Relaxed structures from a DFT study of randomly placed interstitial O atoms in TiSi2 (Fddd); 11.9 per 100 lattice sites

They can include metastable forms, forms that only their symmetry keeps from distorting, and reference structures, such as a clean host or a free molecule. Many lattices were held, and may come from another functional. Learned potentials proposed many of the starting structures, and made any amorphous part.

A periodic cell (25 O, 140 Si and 70 Ti atoms), relaxed in PBEsol with the lattice free:
235
Lattice="-4.8182 -12.637 4.3554 4.8853 4.2121 13.1414 -12.1652 8.4687 4.3477" pbc="T T T"
Si -1.177 -3.445 2.138
Ti -3.554 -2.051 2.212
Si -1.202 -0.731 2.241
Si -3.608 0.827 2.224
Si -5.06 -2.694 4.165
Si -4.558 2.645 4.17
Si -4.915 -5.389 4.327
Ti -7.299 -4.113 4.307
Ti -2.359 -4.148 4.326
Si -7.303 1.371 4.334
Si -9.703 2.885 4.348
Ti -7.453 4.237 4.312
Si -2.647 -6.655 4.373
Si -7.268 -1.315 4.394
Si -2.417 -1.347 4.379
Ti -0.012 -0.057 4.411
Ti -4.86 0.067 4.405
Si -2.369 1.271 4.393
Si -4.866 -11.307 4.527
Ti -5.03 -8.112 4.492
Si -9.528 5.759 4.63
O -5.633 3.784 4.925
O -6.736 -7.274 5.393
O -11.544 1.122 5.44
Si -3.762 -3.18 6.184
Si -3.418 -8.538 6.318
Si -13.069 -0.52 6.412
Si -8.436 -9.157 6.482
Ti -8.353 -6.371 6.465
Si -1.122 -4.954 6.48
Si -10.885 -4.762 6.515
Si -6.061 -4.743 6.513
Ti -6.069 -2.053 6.514
Ti -1.17 -2.071 6.517
Si -8.448 -0.737 6.518
Si -6.087 0.796 6.482
Ti -3.634 2.026 6.542
Ti -8.467 2.147 6.535
Ti -13.275 2.206 6.489
Si -1.046 3.647 6.525
Si -10.855 3.687 6.482
Ti -10.981 6.404 6.546
Si -8.497 7.632 6.519
Ti -6.011 -10.495 6.598
Si -8.448 -3.501 6.584
Ti -10.917 -2.072 6.578
Si -3.674 -0.739 6.554
Si -1.194 0.772 6.561
Ti 1.226 2.067 6.558
Si -6.1 3.501 6.58
Si -8.376 4.9 6.628
Si -3.568 4.857 6.609
Ti -6.092 6.372 6.585
Ti -3.709 -5.952 6.708
Si -5.872 -7.696 6.849
Si -10.627 0.616 6.817
O -9.97 -7.144 7.425
O -4.095 -9.531 7.528
O -3.35 -3.889 7.722
O -14.141 -0.942 7.755
O -1.605 3.532 8.151
Si 2.608 2.787 8.541
Ti -2.377 -0.115 8.648
Si -5.007 1.359 8.607
Si -7.215 2.82 8.614
Si -12.048 2.933 8.633
Ti -2.467 -8.529 8.714
Si -12.023 -5.557 8.688
Si -7.203 -5.598 8.695
Ti -14.524 -4.215 8.738
Ti 0.05 -4.153 8.703
Ti -9.677 -4.112 8.717
Si -12.109 -2.884 8.72
Si -7.243 -2.872 8.691
Si -9.592 -1.391 8.668
Si -4.878 -1.383 8.722
Si 0.043 -1.322 8.722
Ti -12.004 -0.068 8.741
Ti -7.25 -0.054 8.678
Ti -4.866 4.117 8.682
Ti -9.745 4.282 8.683
Si -7.295 5.517 8.743
Si -12.183 5.626 8.66
Si -2.516 5.729 8.702
Si -9.751 7.048 8.688
Ti -7.172 -8.451 8.813
Ti -4.952 -4.207 8.838
Si -2.266 -2.816 8.758
Si 0 1.289 8.76
Si -9.588 1.486 8.79
Si -4.995 -10.003 8.926
Si -4.767 -6.915 8.878
Si -2.331 -5.806 8.853
Si -2.705 2.459 8.947
Ti 0.187 4.109 8.858
Si -9.388 -6.774 8.982
Si -14.893 -1.71 9.098
O -13.645 0.799 9.508
O 1.716 3.104 10.02
O -7.603 2.824 10.295
O -5.29 6.73 10.327
Si -3.816 0.427 10.607
Si -8.798 8.988 10.6
Si -11.059 5.024 10.747
Si -1.251 -3.627 10.839
Ti -8.464 -2.244 10.838
Si -10.79 -0.904 10.822
Si -8.557 0.527 10.835
Si 1.181 0.595 10.838
Ti -10.866 2.241 10.839
Ti -1.101 -6.364 10.941
Ti -6.038 -6.241 10.936
Si -3.588 -4.982 10.931
Si -8.429 -4.938 10.852
Si -10.884 -3.424 10.879
Ti -13.314 -2.29 10.932
Ti -3.608 -2.2 10.881
Ti 1.291 -2.102 10.877
Si -1.185 -0.875 10.864
Si -6.159 -0.735 10.879
Si -3.58 3.611 10.859
Si -6.072 5.006 10.899
Si -1.239 4.954 10.89
Ti -8.532 6.362 10.853
Si -10.998 7.681 10.889
Si -3.585 -7.747 10.955
Si -15.753 -3.611 10.953
Si -6.056 -3.481 10.952
Ti -1.266 1.924 11.034
Ti -5.93 2.022 10.951
Ti -3.481 6.264 11.025
Si -6.349 7.927 11.03
Si -13.064 0.371 11.08
Si -8.763 3.821 11.092
Si 0.915 3.885 11.329
O -2.908 0.921 12.021
O -7.829 9.475 11.986
O -11.051 -0.878 12.584
Si -0.13 -2.759 12.83
Si -12.291 1.79 12.801
Si -9.932 5.777 12.814
Ti -9.714 8.573 12.942
Si -9.588 -5.652 12.96
Ti -12.15 -4.243 12.993
Si -14.707 -2.848 12.99
Si -7.021 -1.623 12.955
Ti -4.748 -0.057 12.97
Ti -9.767 0.473 13.049
Si 0.215 2.476 12.991
Si -4.71 2.903 12.986
Ti -4.76 8.499 13.039
Si -2.353 -6.957 13.091
Si -4.825 -5.626 13.11
Ti -2.349 -4.287 13.091
Ti -7.255 -4.219 13.098
Si -9.695 -3.24 13.122
Si -4.755 -2.953 13.055
Si -2.399 -1.566 13.079
Ti 0.079 -0.079 13.066
Si 2.482 1.386 13.144
Si -7.312 1.764 13.05
Si -9.742 3.028 13.138
Ti -2.476 4.362 13.095
Si -4.841 5.49 13.1
Si -7.186 7.039 13.075
Si -2.39 7.136 13.12
Si 0.054 -5.697 13.153
Ti -7.41 4.501 13.177
Si 0.026 5.637 13.156
Si -12.439 -1.668 13.268
Si 2.352 -1.247 13.328
Ti 2.462 4.226 13.251
Si -2.303 1.752 13.38
Si -7.082 10.164 13.415
O -8.313 -0.69 13.643
O -11.548 0.951 14.097
O 0.633 -3.061 14.342
O -9.035 5.571 14.29
O -0.346 2.901 14.538
O -5.282 2.72 14.618
Si -6.351 0.47 14.945
Si -8.361 8.266 14.999
Si -6.004 8.742 15.037
Si -1.425 -7.74 15.2
Si -3.667 -3.536 15.168
Ti -1.104 -2.119 15.213
Si -3.595 -0.757 15.198
Si -13.315 -0.579 15.233
Si -1.261 0.503 15.214
Ti -3.628 -6.252 15.302
Si -6.027 -4.975 15.268
Si -8.393 -3.315 15.27
Ti -5.948 -2.177 15.276
Ti -8.551 2.154 15.317
Si -3.672 5.105 15.337
Ti -5.976 6.284 15.268
Ti -1.192 6.305 15.267
Si -3.655 7.619 15.279
Ti -8.629 10.782 15.331
Ti -10.885 -2.19 15.421
Si -8.579 -0.779 15.392
Si 1.204 -0.477 15.38
Ti -3.592 2.037 15.449
Si -10.972 3.546 15.378
Si -1.407 -4.805 15.457
Si -6.235 3.798 15.516
Si -1.467 3.762 15.484
Si -10.681 0.719 15.589
Si -8.523 4.628 15.597
Si 1.488 -3.761 15.655
O -0.339 -6.617 15.979
O -9.089 7.175 16.078
O -5.513 0.996 16.345
O -5.612 9.69 16.341
Si -2.676 -2.515 17.119
Si -7.529 6.016 17.265
Ti -4.797 -4.233 17.397
Ti -7.2 0.052 17.436
Si -2.42 -5.67 17.55
Si -7.228 -2.78 17.453
Ti -12.127 0.068 17.495
Si -7.25 2.759 17.494
Ti -7.142 8.656 17.491
Si -7.315 11.498 17.511
Si -4.91 -1.498 17.566
Si -9.631 -1.349 17.576
Si -9.537 1.451 17.615
Ti -9.81 4.263 17.647
Ti -4.856 4.384 17.602
Si -4.674 1.629 17.719
Si -6.196 -3.691 19.495
Ti -8.467 -2.141 19.715
Si -10.868 -0.583 19.674
Si -8.363 0.644 19.698
Ti -10.663 2.138 19.702

A periodic cell (25 O, 140 Si and 70 Ti atoms), relaxed in PBEsol with the lattice free:
235
Lattice="-12.1912 0.0338 -4.3621 -2.4264 -12.6856 8.7878 -2.4573 8.3893 13.0742" pbc="T T T"
Ti -10.944 -2.078 -2.262
Si -8.542 -0.749 -2.15
Si -11.054 0.548 -2.23
Si -12.372 -2.709 -0.107
Si -9.872 1.24 -0.1
Ti -9.537 -4.124 -0.009
Si -7.28 -2.679 0.021
Si -4.877 -1.364 0.021
Si -9.789 -1.246 -0.009
Ti -7.269 -0.063 -0.002
Ti -2.53 0.089 0.018
Ti -12.245 -0.039 0.06
Si -12.481 2.799 0.248
Si -12.613 -5.822 0.309
O -11.328 -3.811 0.754
O -9.433 1.666 1.582
Si -0.964 -0.634 1.83
Ti -8.638 -2.09 2.131
Si -5.752 -0.453 2.056
Si -13.55 0.6 2.149
Si -13.393 -7.722 2.24
Ti -10.979 -6.414 2.234
Si -6.194 -3.769 2.161
Si -3.564 0.929 2.221
Ti -11.268 1.991 2.182
Si -13.496 -4.945 2.335
Si -8.639 -4.774 2.283
Ti -13.485 -2.127 2.339
Ti -3.497 -1.806 2.277
Si -11.065 -0.871 2.287
Si -8.293 0.6 2.311
Ti -6.013 2.136 2.259
Si -10.932 -3.422 2.436
O -6.902 -1.437 2.923
O -1.721 -0.908 3.333
O -8.874 3.458 3.47
O -4.013 -4.767 3.639
Si -5.187 -2.534 4.075
Si -11.915 -9.773 4.176
Ti -9.75 -8.309 4.316
Si -9.437 -5.805 4.251
Si -12.588 1.507 4.269
Ti -12.244 4.207 4.272
Si -7.271 -7.175 4.418
Si -12.22 -7.147 4.383
Ti -12.333 -4.251 4.406
Ti -7.303 -4.309 4.436
Ti -9.72 -0.056 4.442
Ti -4.809 0.14 4.439
Si -7.259 1.311 4.404
Si -2.495 1.508 4.369
Si -9.987 2.525 4.375
Si -4.845 2.901 4.394
Si -14.267 -10.905 4.547
Si -9.469 -2.65 4.535
Si -12.191 -1.571 4.484
Si -5.054 -5.785 4.601
Ti -2.464 -4.06 4.577
Si -7.318 -1.249 4.618
Si -2.684 -1.439 4.688
O -10.553 -4.786 5.048
O -11.321 0.944 5.317
O -4.395 -3.157 5.488
O -12.427 -9.865 5.84
O -9.23 -11.264 5.862
Si -8.266 -8.873 6.33
Si -13.533 -8.66 6.311
Si -10.672 3.631 6.365
Ti -13.436 -6.238 6.548
Ti -3.7 2.081 6.548
Si -6.104 3.44 6.521
Si -13.47 4.969 6.467
Si -8.483 5.014 6.452
Ti -10.994 6.216 6.546
Ti -6.042 -10.545 6.632
Si -3.73 -9.26 6.64
Si -10.88 -7.557 6.601
Ti -8.452 -6.302 6.624
Si -13.379 -3.486 6.641
Si -8.463 -3.529 6.627
Ti -10.945 -2.16 6.649
Ti -6.046 -2.17 6.589
Si -13.383 -0.772 6.595
Si -6.103 0.71 6.579
Ti -13.749 2.033 6.592
Ti -8.473 2.063 6.554
Si -1.427 3.468 6.637
Si -6.042 -7.681 6.657
Ti -3.653 -6.466 6.675
Si -6.101 -4.993 6.679
Si -11.046 -4.866 6.702
Si -8.517 -0.75 6.691
Si -3.787 -0.59 6.685
Si -8.138 -12.198 6.796
Ti -10.839 -10.541 6.778
Si -10.742 0.39 6.836
Si -3.54 -3.729 6.885
O -11.922 2.582 7.035
O -13.956 -9.621 7.625
O -9.129 -9.512 7.67
O -3.168 -11.965 8.094
Si -14.32 6.755 8.489
Si -12.108 -5.866 8.58
Si -4.92 1.381 8.646
Si -9.864 1.756 8.582
Si -7.258 2.742 8.635
Ti -9.715 4.385 8.642
Si -7.314 5.555 8.622
Ti -12.293 -8.485 8.689
Ti -2.587 -8.334 8.656
Si -14.704 -7.036 8.733
Si -14.643 -1.554 8.748
Ti -2.456 -0.109 8.748
Ti -14.631 4.183 8.679
Ti -4.927 4.196 8.68
Si -12.159 5.394 8.694
Si -2.504 5.464 8.664
Si -4.916 -9.74 8.83
Ti -7.335 -8.47 8.764
Si -4.953 -7.06 8.807
Si -9.679 -6.908 8.785
Si -7.3 -5.594 8.798
Si -2.527 -5.606 8.817
Ti -14.603 -4.274 8.771
Ti -9.737 -4.195 8.751
Si -7.283 -2.887 8.762
Si -12.163 -2.837 8.784
Si -4.861 -1.49 8.762
Si -9.721 -1.441 8.802
Ti -12.2 -0.126 8.843
Ti -7.221 -0.071 8.771
Si -12.21 2.844 8.761
Si -2.625 2.784 8.77
Si -9.804 7.095 8.782
Si -7.271 -11.25 8.851
Ti -4.909 -4.264 8.857
Si -2.431 -2.846 8.895
Si -9.906 -10.163 9.048
Si -14.282 1.521 9.102
O -12.824 -5.368 10.041
O -9.393 1.327 10.141
Si -8.239 3.754 10.57
Si -10.724 -8.704 10.741
Si -3.923 0.445 10.671
Si -13.548 -7.965 10.838
Ti -11.045 -6.184 10.847
Ti -6.101 1.95 10.816
Si -6.094 5.017 10.799
Ti -3.608 6.257 10.8
Si -5.981 7.52 10.836
Si -3.755 -7.631 10.931
Si -8.53 -4.917 10.894
Ti -8.516 -2.175 10.918
Ti -13.366 -2.082 10.894
Si -6.078 -0.93 10.94
Si -3.757 3.557 10.863
Si -13.265 3.723 10.861
Si -10.887 5.037 10.879
Ti -8.487 6.352 10.858
Ti -3.604 -10.398 10.995
Si -6.099 -9.147 10.984
Si -8.424 -7.753 10.957
Ti -6.115 -6.317 10.963
Si -3.675 -4.96 10.987
Si -10.952 -3.466 10.968
Si -6.092 -3.521 10.954
Ti -3.674 -2.191 10.964
Si -10.894 -0.856 10.971
Ti -11.005 2.231 11.01
Si -8.306 0.417 11.104
Si -13.123 0.517 11.118
Si -13.812 -4.678 11.236
O -14.376 2.924 11.892
O -9.032 3.094 11.941
O -3.07 1.038 12.078
O -5.721 4.718 12.528
Si -14.945 -2.701 12.78
Si -12.455 -6.907 12.948
Si -9.478 -5.877 12.918
Si -4.807 2.713 12.921
Ti -4.86 0.012 13.023
Ti -4.885 -8.437 13.14
Si -7.214 -7.139 13.13
Si -4.868 -5.635 13.119
Ti -7.287 -4.308 13.05
Ti -12.338 -4.062 13.145
Si -4.917 -2.86 13.09
Si -9.743 -2.643 13.066
Si -12.143 -1.353 13.078
Si -7.336 -1.449 13.127
Si -7.269 1.311 13.113
Ti -7.534 4.121 13.061
Ti -9.664 -8.451 13.16
Si -14.774 -5.816 13.193
Ti -14.599 -0.038 13.161
Ti -9.759 -0.032 13.191
Si -12.222 1.428 13.167
Si -4.562 5.881 13.192
Si -9.935 2.62 13.352
O -10.684 -4.95 13.744
O -13.991 -3.208 14.158
Si -8.817 -3.82 14.972
Si -3.917 -3.835 15.134
Si -3.364 -0.477 15.123
Si -6.168 3.272 15.05
Si -6.126 -5.154 15.247
Ti -6.262 -2.339 15.235
Ti -15.671 -2.15 15.182
Si -13.278 -0.68 15.172
Ti -3.804 2.147 15.216
Si -3.814 4.824 15.225
Si -6.127 -7.773 15.319
Ti -8.47 -6.475 15.288
Ti -3.721 -6.482 15.311
Si -15.824 -4.963 15.27
Ti -10.939 -2.045 15.27
Si -8.507 -0.696 15.31
Si -10.954 0.723 15.29
Si -6.124 0.832 15.298
Ti -8.57 1.96 15.324
Si -11.011 -5.16 15.442
Si -13.152 -3.825 15.546
O -4.597 -1.472 15.872
O -7.899 -3.229 16.302
Si -7.263 -5.744 17.433
Ti -9.583 -4.337 17.398
Si -12.258 -2.596 17.358
Si -9.689 -1.472 17.437
Ti -14.6 -4.354 17.491
Ti -4.886 -4.392 17.461
Ti -7.318 -0.005 17.502
Si -4.92 1.13 17.505
Si -4.931 -1.348 17.593
Si -7.101 -2.629 17.698
Si -6.189 -3.763 19.558
